Relaxed structures: amorphous SiO2/HfO2 with an oxide layer of 75% Ba and 25% Tl

Each slab has the added oxide between SiO2 below and HfO2 above. Learned potentials melted, quenched and relaxed it. DFT then relaxed only its middle, for up to 12 steps.

A slab (Ba6Hf24O103Si24Tl2), relaxed in r2SCAN:
159
Lattice="10.5 0 0 0 10.5 0 0 0 30" pbc="T T F"
O 7.79 6.24 5.484
O 4.939 6.402 5.536
O 10.41 6.859 5.475
O 6.233 4.165 5.71
O 9.533 4.225 5.815
O 0.733 9.463 5.846
O 2.525 7.428 5.859
O 2.498 0.951 6.025
Si 6.339 5.727 6.04
O 10.414 1.648 6.131
O 7.831 2.153 6.106
Si 9.263 5.832 6.067
Si 0.988 7.881 6.195
O 5.089 1.95 6.268
Si 1.001 0.464 6.473
Si 9.294 2.764 6.54
Si 6.422 2.822 6.577
Si 3.802 6.824 6.652
Si 3.625 1.691 6.936
O 2.949 3.075 7.423
O 6.349 5.993 7.646
O 4.55 7.909 7.617
O 3.467 5.588 7.685
O 9.305 6.053 7.691
O 0.857 7.606 7.797
O 1.061 4.887 8.034
O 0.977 0.293 8.078
O 7.126 8.416 8.121
O 3.947 0.714 8.17
O 9.174 3.035 8.164
O 6.599 3.22 8.164
Si 2.572 4.368 8.297
Si 0.24 6.236 8.427
Si 5.906 7.375 8.352
O 9.079 9.995 8.81
O 6.504 0.295 8.915
Si 7.905 3.385 9.141
Si 7.565 9.588 9.14
Si 4.935 0.409 9.408
Si 0.069 10.418 9.388
O 5.386 7.034 9.839
O 7.85 4.869 9.924
O 4.315 9.473 9.918
O 2.69 4.229 9.964
O 0.72 9.061 10.068
Si 1.094 7.506 10.237
O 7.954 2.398 10.36
O 0.242 0.987 10.535
O 2.761 7.519 10.47
Si 4.31 8.013 10.584
O 4.785 1.34 10.678
O 7.363 9.009 10.66
Si 7.581 4.97 11.52
Ba 2.431 0.882 11.589
Si 2.513 4.321 11.6
O 0.388 6.993 11.612
O 7.364 6.561 11.934
Si 6.821 8.121 11.955
O 5.151 8.181 11.997
Ba 7.106 1.132 12.051
O 1.059 3.631 12.064
O 6.299 4.146 12.103
O 3.676 3.44 12.314
O 2.572 5.762 12.338
O 8.906 4.519 12.41
Si 1.31 6.656 12.912
Si 10.331 4.113 13.101
Si 5.126 3.625 13.169
O 7.473 8.872 13.207
O 5.499 2.182 13.745
O 0.408 5.539 13.731
O 1.567 8.002 13.693
Tl 9.975 9.779 13.834
O 4.908 4.758 14.29
O 10.109 3.11 14.351
Ba 8.53 6.644 14.645
O 4.724 7.753 15.188
Ba 5.576 10.148 15.531
Hf 5.043 6.032 15.847
Ba 2.039 3.351 16.028
O 10.091 8.518 16.006
Ba 2.259 8.271 16.086
O 7.493 8.676 16.116
O 3.29 0.804 16.411
O 7.015 5.378 16.403
Tl 8.854 3.74 16.461
O 10.289 5.271 16.543
O 3.26 5.609 16.56
Si 8.806 8.578 16.991
O 9.087 2.12 17.853
O 5.139 6.929 17.989
O 8.695 7.241 18.001
O 8.932 9.733 18.159
O 4.803 9.756 18.158
Hf 3.19 0.482 18.331
O 1.444 1.839 18.253
O 1.647 7.018 18.331
O 1.486 9.771 18.324
O 1.669 4.493 18.384
O 5.153 4.452 18.372
Hf 6.827 5.787 18.549
O 8.598 4.678 18.556
Hf 3.397 5.796 18.647
Hf 10.454 5.818 18.599
Hf 10.363 0.663 18.722
O 3.592 2.095 19.528
O 6.869 2.14 19.651
Hf 5.162 8.61 19.749
Hf 8.547 3.139 19.872
Hf 1.636 3.171 19.867
Hf 5.239 3.19 19.93
O 6.873 7.305 19.869
Hf 1.623 8.42 19.887
Hf 8.528 8.544 19.912
O 3.474 7.347 19.986
O 10.29 7.333 20.02
O 10.276 2.022 20.187
O 3.335 4.542 20.338
O 10.47 4.568 20.281
O 6.881 9.743 20.349
O 3.288 9.845 20.303
O 10.329 9.866 20.343
O 6.845 4.628 20.351
O 1.611 3.421 21.979
O 5.109 3.419 21.979
O 8.61 3.42 21.981
O 1.608 8.67 21.981
O 5.11 8.67 21.983
O 8.61 8.67 21.983
O 1.611 0.695 22.175
O 5.112 0.695 22.175
O 8.61 0.694 22.18
O 1.613 5.946 22.173
O 5.109 5.945 22.176
O 8.611 5.943 22.179
Hf 3.361 4.831 22.464
Hf 6.859 4.832 22.464
Hf 10.361 4.831 22.464
Hf 3.36 10.082 22.464
Hf 6.86 10.081 22.469
Hf 10.361 10.081 22.467
Hf 1.612 2.167 23.562
Hf 5.111 2.166 23.563
Hf 8.61 2.166 23.564
Hf 1.612 7.415 23.563
Hf 5.11 7.416 23.565
Hf 8.611 7.416 23.565
O 3.36 3.459 23.936
O 6.856 3.458 23.935
O 10.361 3.458 23.934
O 3.357 8.709 23.934
O 6.86 8.708 23.94
O 10.361 8.706 23.937
O 3.362 1.019 23.989
O 6.859 1.019 23.994
O 10.361 1.018 23.99
O 3.361 6.268 23.992
O 6.859 6.269 23.989
O 10.364 6.266 23.988

A slab (Ba6Hf24O103Si24Tl2), relaxed in r2SCAN:
159
Lattice="10.5 0 0 0 10.5 0 0 0 30" pbc="T T F"
O 7.074 5.351 5.479
O 8.519 3.264 5.55
O 4.987 6.878 5.639
O 9.658 9.838 5.671
O 0.181 1.954 5.819
O 0.359 4.674 5.831
O 10.15 7.222 5.842
O 5.812 2.971 5.918
O 2.232 6.563 5.909
O 7.643 7.976 5.92
O 3.707 4.437 5.954
Si 7.146 3.866 6.148
Si 6.57 6.749 6.13
Si 9.993 3.36 6.242
Si 3.713 6.039 6.302
Si 9.18 8.419 6.347
Si 0.732 6.16 6.411
Si 0.029 0.477 6.47
O 3.584 1.677 6.562
Si 4.358 3.107 6.651
O 1.559 10.446 6.679
Si 2.772 0.63 7.521
O 6.54 6.491 7.718
O 7.267 3.893 7.772
O 9.779 0.637 7.915
O 9.819 3.483 7.853
O 3.912 6.239 7.906
O 0.684 6.24 8.041
O 9.44 8.628 7.966
O 3.672 9.899 8.123
O 4.418 3.445 8.222
O 2.139 1.494 8.749
Si 8.556 4.02 8.727
Si 5.299 6.483 8.73
Si 9.726 9.904 8.991
O 8.817 5.601 9.05
Si 10.335 6.036 9.428
O 5.254 7.978 9.382
Si 4.192 9.201 9.489
Si 4.553 4.059 9.711
O 0.602 9.497 9.695
O 5.585 5.343 9.82
O 8.436 9.997 9.933
O 8.391 3.136 10.068
O 0.573 4.778 10.129
O 3.191 4.808 10.146
O 2.935 8.481 10.23
Si 1.56 1.516 10.287
O 10.447 1.534 10.318
O 4.83 10.37 10.403
O 10.168 7.15 10.606
O 5.113 3.01 10.777
Si 1.684 9.256 10.861
Si 1.868 4.375 10.966
O 2.08 2.788 11.089
O 2.104 0.281 11.236
Si 9.318 2.384 11.197
Si 8.247 10.139 11.526
O 8.452 1.179 11.926
O 6.769 9.708 11.996
Si 5.239 10.316 11.981
Si 10.169 7.726 12.155
O 1.17 8.476 12.187
O 9.209 9.066 12.245
O 9.961 3.288 12.293
Si 5.292 2.936 12.399
O 1.893 5.105 12.401
O 5.188 1.302 12.659
Ba 5.877 6.927 12.756
O 4.461 9.211 12.821
O 3.948 3.619 13.097
O 6.49 3.685 13.111
O 9.799 6.788 13.365
Si 2.976 4.838 13.591
O 3.716 6.19 14.061
Ba 9.684 4.365 14.398
Ba 2.611 9.616 14.435
O 2.209 4.38 14.937
Tl 6.469 0.188 15.127
O 6.631 7.164 15.106
Ba 5.55 3.737 15.637
O 1.503 7.788 15.695
O 4.349 1.367 16.194
Hf 2.325 6.126 16.158
Ba 9.345 7.535 16.163
Tl 1.879 2.176 16.335
O 4.388 9.166 16.256
O 7.864 4.417 16.556
O 0.538 5.301 16.678
Hf 5.635 7.64 16.669
O 4.328 5.906 16.802
O 7.147 9.077 17.129
Hf 4.414 0.119 17.764
O 9.227 1.044 18.259
O 2.458 3.693 18.289
O 2.343 6.294 18.308
O 6.375 6.562 18.267
O 2.604 0.734 18.36
O 6.144 0.939 18.394
O 5.689 3.855 18.364
Hf 7.54 4.838 18.401
O 9.29 5.944 18.475
Hf 0.715 5.131 18.68
O 9.649 8.764 18.683
Hf 7.931 10.113 18.692
Hf 4.006 4.965 18.802
O 4.736 8.769 18.873
O 7.839 3.323 19.691
O 0.421 3.405 19.674
Ba 2.058 8.69 19.738
Hf 9.471 2.034 19.938
Hf 2.438 2.138 19.873
Hf 5.896 2.307 19.921
Hf 9.167 7.334 19.978
Hf 5.888 7.551 19.992
O 7.525 8.707 20.116
O 4.088 3.428 20.194
O 4.324 6.219 20.346
O 0.504 6.388 20.343
O 4.2 0.948 20.363
O 7.68 0.892 20.445
O 7.547 6.123 20.438
O 0.737 0.927 20.457
O 2.394 2.154 22.067
O 5.899 2.151 22.066
O 9.397 2.154 22.07
O 2.394 7.405 22.068
O 5.899 7.401 22.063
O 9.4 7.402 22.064
O 2.397 4.875 22.263
O 5.897 4.873 22.256
O 9.398 4.874 22.265
O 2.396 10.126 22.265
O 5.898 10.123 22.259
O 9.396 10.125 22.26
Hf 4.148 0.738 22.549
Hf 4.147 5.989 22.547
Hf 7.648 5.988 22.546
Hf 0.645 0.74 22.552
Hf 7.647 0.74 22.55
Hf 0.648 5.99 22.552
Hf 5.897 3.403 23.649
Hf 5.898 8.651 23.649
Hf 9.396 8.652 23.649
Hf 2.397 3.402 23.652
Hf 9.396 3.402 23.656
Hf 2.396 8.653 23.653
O 0.647 2.108 24.027
O 4.146 2.106 24.021
O 7.647 2.108 24.026
O 0.645 7.357 24.026
O 4.149 7.355 24.022
O 7.648 7.357 24.019
O 4.148 4.548 24.075
O 0.647 4.551 24.079
O 7.643 4.55 24.076
O 0.644 9.8 24.077
O 4.148 9.797 24.076
O 7.646 9.799 24.077

A slab (Ba6Hf24O103Si24Tl2), relaxed in r2SCAN:
159
Lattice="10.5 0 0 0 10.5 0 0 0 29" pbc="T T F"
O 1.726 0.815 5.04
O 8.563 4.352 5.094
O 4.494 1.259 5.239
O 8.873 7.211 5.173
O 9.904 9.843 5.161
O 7.326 1.817 5.364
O 9.898 2.016 5.398
O 2.766 3.223 5.421
O 5.592 3.574 5.645
Si 0.227 0.651 5.702
Si 2.967 1.622 5.732
Si 8.208 5.837 5.75
O 6.58 5.995 5.702
Si 8.563 2.838 5.779
Si 5.797 2.002 5.907
O 1.761 5.754 5.926
Si 9.53 8.482 5.989
Si 2.728 4.519 6.375
Si 5.654 4.928 6.511
O 0.451 7.987 6.543
O 4.114 5.325 6.636
Si 1.43 6.865 7.077
O 8.553 8.902 7.202
O 0.432 0.506 7.318
O 2.876 1.287 7.327
O 8.64 5.703 7.321
O 8.455 3.114 7.393
O 5.712 1.647 7.478
O 2.737 7.598 7.707
O 2.188 3.916 7.79
O 6.353 4.644 7.957
Si 7.969 4.474 8.167
O 4.356 9.626 8.159
Si 1.719 0.686 8.302
O 0.811 6.047 8.329
Si 5.36 0.389 8.494
O 6.681 10.021 8.62
Si 8.082 9.222 8.7
Si 3.195 8.691 8.788
O 1.974 9.733 8.954
Si 1.609 4.833 9.053
O 7.958 7.834 9.523
O 9.137 10.186 9.505
O 1.529 1.605 9.62
O 8.304 4.421 9.706
O 4.893 1.08 9.85
O 0.441 4.157 9.947
O 2.737 5.389 10.088
O 3.457 7.943 10.223
Si 9.588 4.719 10.628
O 9.6 6.306 10.932
Si 8.387 7.402 11.031
Si 1.601 1.008 11.137
Si 3.163 6.587 11.125
Si 9.53 10.2 11.066
O 0.633 10.202 11.296
Si 4.658 1.202 11.457
O 3.07 0.616 11.635
O 8.866 8.851 11.708
O 7.158 6.735 11.778
O 9.038 1.07 11.851
O 4.713 2.716 11.942
O 9.332 3.795 11.934
O 4.515 6.176 11.929
O 0.961 2.161 12.096
O 1.978 6.891 12.226
O 5.57 0.271 12.382
Si 9.896 2.365 12.452
Si 5.939 6.338 12.839
Tl 3.406 3.827 13.482
O 6.353 4.993 13.62
Si 0.99 6.662 13.607
O 9.954 7.167 13.616
Ba 3.742 9.272 13.634
O 5.762 7.644 13.754
Ba 6.465 2.235 13.94
O 9.606 2.47 14.015
O 0.991 5.118 14.081
Ba 8.358 9.164 14.402
O 1.754 7.525 14.782
Ba 8.957 5.083 14.878
O 0.14 10.15 15.094
O 4.773 1.074 15.384
O 1.891 1.631 15.436
Hf 10.438 1.71 15.682
O 8.43 1.01 15.948
Hf 0.896 8.746 16.209
O 3.032 9.289 16.207
Tl 5.658 8.074 16.3
Ba 2.169 4.999 16.501
Hf 3.339 0.899 16.608
O 10.306 3.421 16.67
O 9.4 8.186 16.675
O 3.003 2.728 17.638
Hf 7.937 1.117 17.825
O 1.51 7.309 17.753
O 1.44 10.055 17.831
O 7.069 2.901 17.86
O 4.161 6.85 17.894
O 6.87 6.706 18.027
O 7.115 9.83 18.05
O 4.312 10.33 18.227
Hf 3.204 8.577 18.328
Hf 8.418 7.917 18.458
O 9.726 1.075 18.649
O 9.549 6.227 18.849
Ba 9.707 3.704 19.361
O 4.56 4.588 19.418
Hf 3.035 3.1 19.523
Hf 5.544 6.501 19.477
Hf 6.1 3.214 19.589
Hf 0.729 6.883 19.578
O 9.95 8.674 19.58
Hf 5.769 10.07 19.64
Hf 0.56 10.384 19.571
O 4.565 1.904 19.804
O 4.63 8.375 19.824
O 1.701 4.977 19.887
O 7.126 1.35 20.013
O 1.956 8.578 20.048
O 1.764 1.535 20.083
O 7.08 4.931 20.126
O 7.127 8.424 20.113
O 0.602 3.225 21.724
O 5.852 3.225 21.73
O 0.6 6.727 21.725
O 5.85 6.728 21.73
O 0.6 10.225 21.725
O 5.849 10.226 21.731
O 3.131 3.226 21.924
O 8.379 3.227 21.927
O 3.129 6.726 21.924
O 8.377 6.729 21.928
O 3.128 10.226 21.925
O 8.377 10.227 21.928
Hf 2.017 1.476 22.208
Hf 7.266 1.477 22.216
Hf 2.018 4.974 22.209
Hf 7.268 4.977 22.214
Hf 2.016 8.476 22.209
Hf 7.264 8.477 22.217
Hf 4.603 3.225 23.314
Hf 9.855 3.226 23.312
Hf 4.601 6.725 23.314
Hf 9.853 6.727 23.312
Hf 4.6 10.226 23.315
Hf 9.853 10.226 23.312
O 0.648 1.477 23.68
O 3.455 1.477 23.737
O 5.897 1.476 23.687
O 8.708 1.477 23.74
O 0.649 4.974 23.68
O 3.457 4.976 23.738
O 5.897 4.975 23.684
O 8.709 4.979 23.739
O 0.648 8.477 23.683
O 3.455 8.476 23.736
O 5.896 8.476 23.689
O 8.708 8.478 23.741

A slab (Ba6Hf24O103Si24Tl2), relaxed in r2SCAN:
159
Lattice="10.5 0 0 0 10.5 0 0 0 29" pbc="T T F"
O 9.453 1.031 5.014
O 2.692 1.472 5.026
O 0.976 9.902 5.006
O 3.265 4.152 5.249
O 9.105 8.671 5.213
O 3.424 9.337 5.199
O 4.354 6.725 5.272
O 8.498 3.562 5.395
Si 9.963 10.041 5.525
O 0.69 3.065 5.644
Si 2.359 10.477 5.621
O 5.934 4.643 5.684
O 8.193 6.123 5.739
Si 9.647 2.476 5.809
Si 2.338 2.895 5.776
Si 4.397 5.188 5.887
Si 4.208 8.184 6.019
Si 7.524 4.675 6.124
Si 8.807 7.499 6.346
O 5.645 8.907 6.298
O 9.979 10.101 7.148
O 10.143 7.243 7.209
O 2.252 0.192 7.253
O 2.799 2.696 7.333
O 9.347 2.107 7.372
O 3.351 7.867 7.372
O 7.481 0.161 7.499
O 3.961 5.355 7.455
O 7.769 8.031 7.453
Si 6.704 9.219 7.482
O 7.533 4.379 7.71
Si 9.003 0.622 7.929
Si 2.952 1.328 8.198
Si 3.072 6.487 8.207
O 1.5 6.109 8.341
O 4.458 0.77 8.461
Si 0.269 7.078 8.667
O 5.973 9.169 8.894
O 0.526 8.573 9.235
Si 7.114 4.47 9.255
O 9.261 0.289 9.464
O 7.532 6.021 9.601
Si 5.234 10.411 9.618
O 2.146 1.328 9.652
O 3.579 6.883 9.7
O 5.593 4.374 9.796
O 7.799 3.132 9.904
O 9.983 6.302 9.876
Si 10.032 9.519 10.118
O 6.358 0.804 10.402
Si 8.577 6.862 10.486
O 4.174 9.57 10.521
O 8.82 8.476 10.606
Si 4.075 7.948 10.847
Si 7.22 2.072 11.024
O 5.671 7.597 11.132
Si 1.614 1.041 11.227
O 0.496 10.219 11.187
Si 5.102 3.999 11.333
O 3.596 3.631 11.395
O 0.594 2.272 11.677
O 8.481 1.665 11.945
O 6.128 2.857 11.92
O 7.915 6.41 11.994
O 3.174 7.751 12.139
Ba 1.945 5.215 12.222
O 9.438 4.174 12.278
O 2.615 0.566 12.352
O 5.501 5.269 12.35
Si 6.208 6.728 12.372
Si 9.741 2.551 12.601
O 10.28 6.592 12.899
Si 9.084 5.571 13.06
Ba 1 8.892 13.454
O 6.117 7.462 13.749
Ba 4.585 9.66 13.735
O 9.887 2.34 14.158
O 8.358 5.361 14.447
O 2.397 5.183 14.798
Tl 3.016 2.522 15.234
O 2.849 8.356 15.232
Ba 5.799 5.208 15.3
Tl 8.645 7.889 15.458
O 1.057 10.31 15.482
Ba 10.242 4.218 16.022
O 0.257 6.885 16.021
Hf 2.326 6.592 16.116
O 4.442 10.468 16.321
O 5.001 3.14 16.364
Hf 2.505 9.853 16.658
O 4.229 6.521 16.852
Ba 9.787 0.549 17.008
O 1.838 1.114 17.701
O 8.94 5.592 17.687
O 1.494 5.494 17.791
O 1.636 8.367 17.805
O 9.287 8.624 17.846
O 6.833 1.527 17.919
O 6.596 8.606 17.963
O 6.225 5.134 18.135
Hf 5.514 10.409 18.098
Hf 10.354 6.978 18.178
Hf 5.351 3.163 18.264
Hf 5.24 7.057 18.488
O 4.092 9.004 18.612
O 3.569 3.698 18.94
O 4.372 1.338 18.974
O 8.91 3.314 19.162
Hf 7.91 5.141 19.418
O 9.022 0.062 19.514
Hf 2.456 1.704 19.496
Hf 8.019 8.728 19.535
Hf 2.324 5.078 19.574
Hf 7.911 1.697 19.684
O 3.681 6.668 19.675
Hf 2.488 8.472 19.665
O 9.03 6.91 19.798
O 1.143 6.9 20.008
O 6.497 10.302 20.026
O 1.306 3.337 20.066
O 6.492 3.327 20.064
O 6.537 6.9 20.058
O 1.702 10.339 20.059
O 2.473 1.61 21.714
O 7.723 1.61 21.716
O 2.473 5.104 21.712
O 7.722 5.106 21.717
O 2.471 8.609 21.709
O 7.72 8.608 21.715
O 5.195 1.605 21.904
O 10.445 1.613 21.91
O 5.194 5.102 21.909
O 10.443 5.108 21.908
O 5.193 8.604 21.906
O 10.443 8.609 21.91
Hf 1.062 3.361 22.198
Hf 6.312 3.354 22.197
Hf 1.057 6.858 22.194
Hf 6.308 6.854 22.197
Hf 1.059 10.36 22.196
Hf 6.31 10.356 22.197
Hf 3.727 1.604 23.297
Hf 8.975 1.609 23.301
Hf 3.724 5.102 23.298
Hf 8.975 5.107 23.301
Hf 3.721 8.603 23.295
Hf 8.972 8.607 23.3
O 2.431 3.358 23.673
O 4.874 3.351 23.723
O 7.681 3.358 23.674
O 10.123 3.361 23.727
O 2.427 6.859 23.665
O 4.868 6.852 23.721
O 7.677 6.861 23.672
O 10.119 6.857 23.723
O 2.429 10.355 23.669
O 4.871 10.354 23.719
O 7.678 10.358 23.672
O 10.12 10.36 23.721

A slab (Ba6Hf24O103Si24Tl2), relaxed in r2SCAN:
159
Lattice="10.5 0 0 0 10.5 0 0 0 30" pbc="T T F"
O 9.097 1.572 5.452
O 8.231 4.339 5.541
O 7.171 6.848 5.543
O 8.261 9.441 5.598
O 0.413 10.182 5.842
Si 9.341 0.075 6.104
Si 8.939 3.014 6.244
O 5.529 4.785 6.213
Si 7.1 5.345 6.223
Si 7.196 8.347 6.23
O 5.653 8.899 6.248
O 3.192 10.084 6.194
O 5.599 0.946 6.427
O 2.897 3.779 6.666
O 10.487 3.394 6.755
Si 4.717 10.113 6.813
Si 1.708 10.411 6.825
O 1.726 1.472 7.264
O 7.702 2.66 7.268
Si 1.526 3.075 7.329
Si 4.393 4.19 7.271
Si 6.295 1.896 7.565
O 9.164 0.213 7.721
O 7.541 5.536 7.782
O 7.702 8.119 7.76
O 5.116 2.912 7.967
O 1.435 9.415 8.082
O 4.487 10.1 8.422
O 4.138 5.215 8.504
Si 7.386 6.855 8.726
O 6.744 0.899 8.757
O 1.603 3.578 8.862
Si 8.28 0.438 9.042
O 5.848 6.997 9.225
O 3.426 1.845 9.39
Si 1.57 9.475 9.704
Si 4.144 0.448 9.766
O 8.853 1.808 9.821
Si 4.788 5.715 9.915
Si 2.673 3.131 10.017
O 8.307 6.418 9.999
O 8.249 9.7 10.055
O 2.97 9.943 10.267
O 1.408 7.978 10.434
O 0.573 0.055 10.474
O 3.644 4.249 10.639
O 6.068 5.007 10.75
O 3.854 6.796 10.781
O 5.13 0.596 10.974
Si 7.622 5.441 11.197
O 1.9 2.427 11.285
Si 8.688 2.376 11.313
O 8.415 3.995 11.328
Si 2.545 7.369 11.503
Si 0.904 1.207 11.62
Ba 9.392 8.306 11.779
Ba 5.864 8.881 11.891
O 10.056 1.94 12.114
O 7.524 1.712 12.229
Ba 5.087 2.895 12.389
O 3.068 8.655 12.381
O 7.699 6.382 12.457
O 1.84 6.45 12.654
O 1.578 0.416 12.892
Si 2.172 9.527 13.432
O 8.034 9.759 13.404
Si 7.437 0.747 13.632
O 5.829 0.564 13.805
O 0.913 8.533 13.814
O 4.827 4.721 14.216
Si 1.418 6.977 14.205
O 5.111 7.516 14.491
O 3.228 9.713 14.631
O 8.098 1.608 14.817
O 0.441 5.947 14.878
Si 5.455 5.893 15.108
O 2.681 7.293 15.228
Ba 8.801 4.138 15.273
Si 3.966 8.364 15.329
O 7.033 5.954 15.393
Tl 10.105 0.506 15.705
Tl 4.873 1.235 15.788
Ba 7.488 8.35 15.98
Ba 2.46 4.358 16.052
O 0.094 2.625 16.468
O 4.661 5.926 16.535
O 4.768 9.169 16.48
O 9.043 0.597 18.193
O 9.045 4.352 18.181
O 9.01 7.732 18.191
O 6.261 0.706 18.299
O 3.736 4.029 18.269
O 1.07 4.401 18.314
O 6.297 7.704 18.299
O 1.009 0.617 18.383
O 3.782 0.732 18.355
Hf 10.278 2.454 18.449
O 6.242 4.115 18.38
O 0.993 7.705 18.398
O 3.785 7.68 18.415
Hf 4.957 5.925 18.57
Hf 4.891 9.418 18.651
Hf 4.97 2.419 18.818
Hf 10.228 6.006 18.757
Hf 10.252 9.443 18.766
Hf 7.648 0.696 19.788
Hf 7.655 4.217 19.801
Hf 7.595 7.702 19.847
Hf 2.378 0.704 19.869
O 8.74 2.461 19.88
Hf 2.38 4.174 19.873
Hf 2.4 7.67 19.878
O 3.513 5.872 20.049
O 8.781 5.987 20.132
O 8.77 9.44 20.122
O 3.484 9.456 20.123
O 3.539 2.44 20.231
O 0.992 2.49 20.205
O 6.272 2.409 20.346
O 6.257 5.967 20.257
O 6.233 9.434 20.267
O 0.983 5.955 20.351
O 0.986 9.437 20.351
O 2.143 0.694 21.982
O 7.394 0.702 21.988
O 2.145 4.198 21.983
O 7.395 4.192 21.988
O 2.144 7.696 21.987
O 7.394 7.696 21.988
O 4.867 0.697 22.178
O 10.116 0.696 22.177
O 4.867 4.195 22.181
O 10.117 4.197 22.18
O 4.868 7.695 22.182
O 10.116 7.697 22.181
Hf 0.731 2.447 22.464
Hf 5.984 2.446 22.474
Hf 0.732 5.947 22.469
Hf 5.981 5.945 22.471
Hf 0.732 9.447 22.468
Hf 5.981 9.448 22.469
Hf 3.395 0.695 23.567
Hf 8.647 0.696 23.572
Hf 3.395 4.194 23.57
Hf 8.647 4.195 23.573
Hf 3.396 7.695 23.571
Hf 8.646 7.696 23.571
O 2.101 2.447 23.937
O 2.101 5.947 23.944
O 7.352 5.947 23.944
O 7.351 9.45 23.942
O 2.101 9.45 23.942
O 4.542 2.444 23.996
O 7.352 2.449 23.951
O 9.795 2.445 23.992
O 4.543 5.944 23.995
O 9.793 5.946 23.995
O 4.542 9.445 23.993
O 9.793 9.446 23.995

A slab (Ba6Hf24O103Si24Tl2), relaxed in r2SCAN:
159
Lattice="10.5 0 0 0 10.5 0 0 0 30" pbc="T T F"
O 8.393 4.509 5.365
O 8.244 7.063 5.355
O 7.973 9.884 5.439
O 0.347 5.81 5.576
O 7.394 2.097 5.707
O 5.726 4.216 5.84
O 3.001 4.612 5.869
Si 9.213 5.822 5.891
O 9.852 1.128 6.043
Si 7.237 3.66 6.143
Si 8.248 0.815 6.215
Si 8.273 8.459 6.196
O 0.649 3.451 6.286
Si 1.443 4.853 6.379
O 4.195 2.248 6.476
Si 4.308 3.884 6.563
O 9.821 8.393 6.633
Si 0.405 1.994 6.923
O 1.873 1.411 7.174
O 1.326 9.439 7.443
O 9.158 5.789 7.518
Si 3.43 1.327 7.563
O 7.431 8.527 7.612
O 3.8 10.243 7.668
O 7.784 0.582 7.769
O 7.485 3.846 7.756
O 1.698 5.361 7.91
Si 0.031 8.687 8.036
O 4.382 4.26 8.167
O 3.086 7.684 8.23
O 10.147 2.132 8.319
Si 2.68 9.255 8.291
Si 8.338 4.94 8.614
Si 7.905 9.722 8.65
Si 1.965 6.646 8.849
O 0.535 7.417 8.906
O 3.798 1.893 9.036
O 9.495 9.501 8.98
Tl 5.732 7.464 9.204
O 1.795 3.42 9.273
Si 3.424 3.462 9.29
Si 0.186 3.122 9.473
O 9.594 4.294 9.489
O 7.351 5.58 9.665
O 6.985 9.561 9.91
O 2.486 9.693 9.874
O 2.349 6.046 10.304
O 3.981 4.057 10.68
O 0.156 2.338 10.857
Ba 6.635 3.029 10.861
Si 2.955 5.087 11.544
Si 2.515 10.165 11.492
O 2.477 1.352 11.61
Tl 9.995 7.977 11.801
O 8.393 1.009 11.897
Si 1.335 2.426 11.979
O 1.866 3.96 12.105
O 4.003 9.791 12.086
O 1.333 9.594 12.369
Ba 6.33 7.198 12.524
O 8.844 3.464 12.594
O 3.657 5.94 12.644
O 6.567 4.608 12.732
Si 9.247 1.958 12.979
Si 7.731 0.07 13.155
O 6.12 0.354 13.226
O 0.376 1.973 13.237
O 8.122 9.054 13.236
Si 8.014 4.638 13.435
O 8.613 6.116 13.394
Si 4.717 10.003 13.558
O 8.601 1.077 14.223
O 5.03 8.632 14.317
O 3.78 0.459 14.502
O 8.076 4.07 14.957
Ba 0.894 0.119 15.11
O 4.815 3.654 15.108
Ba 3.528 5.983 15.269
Hf 4 1.952 15.801
O 2.201 2.698 15.831
O 0.981 5.422 15.911
Ba 9.058 6.605 15.921
Hf 6.504 3.806 16.168
O 6.358 5.842 16.385
O 10.394 8.712 16.387
O 5.899 1.757 16.512
O 10.13 2.16 16.6
Hf 0.9 3.779 16.863
Ba 5.532 9.379 17.141
O 3.848 1.113 17.728
Si 9.075 1.777 17.727
O 7.777 2.79 17.68
O 1.435 0.169 17.785
O 5.316 4.025 17.94
O 4.198 7.228 17.935
O 8.865 0.162 18.014
O 9.874 4.638 18.062
Hf 0.109 9.239 18.23
Hf 5.819 5.981 18.422
O 1.972 4.421 18.508
Hf 5.581 2.111 18.609
O 1.563 7.756 18.662
O 6.822 7.83 18.812
Hf 0.543 6.034 19.003
O 9.418 7.496 18.98
O 6.357 0.3 19.084
O 7.514 5.346 19.175
O 9.479 2.082 19.323
Hf 2.521 0.647 19.392
Hf 8.681 3.975 19.773
Hf 3.409 7.533 19.756
O 3.579 9.516 19.788
O 3.973 2.381 19.853
Si 8.034 7.748 19.895
Hf 7.979 0.704 20.075
O 6.95 2.539 20.195
O 4.848 6.038 20.208
O 0.73 10.009 20.151
Hf 2.703 3.851 20.34
O 1.528 2.272 20.549
O 8.28 9.27 20.539
O 10.127 5.33 20.559
O 2.087 6.073 20.556
O 7.506 6.906 21.255
O 9.881 7.696 21.693
O 9.165 3.456 21.759
O 4.135 4.119 21.893
O 6.766 0.738 22.002
O 9.473 0.842 22.03
O 6.663 4.185 22.011
O 4.202 7.589 22.017
Hf 0.06 9.649 21.967
O 4.152 0.74 22.052
O 1.381 4.212 22.235
Hf 0.711 6.208 22.218
Hf 5.642 2.466 22.388
Hf 5.748 5.999 22.418
Hf 0.31 2.41 22.495
O 1.453 0.553 22.56
Hf 5.549 9.679 22.731
O 1.474 8.157 22.765
Hf 8.324 7.421 23.09
O 6.348 7.947 23.22
Hf 8.235 4.113 23.414
O 9.627 5.845 23.426
Hf 2.928 4.215 23.538
O 9.063 9.32 23.529
Hf 8.102 0.799 23.567
Hf 3.028 0.935 23.699
Hf 3.169 7.562 23.675
O 4.275 2.536 23.929
O 6.996 2.551 23.896
O 4.354 5.827 23.937
O 7.197 5.787 23.916
O 9.471 2.469 24.048
O 1.899 5.97 23.979
O 1.798 2.545 24.101
O 3.729 9.517 24.123
O 6.486 10.356 24.306
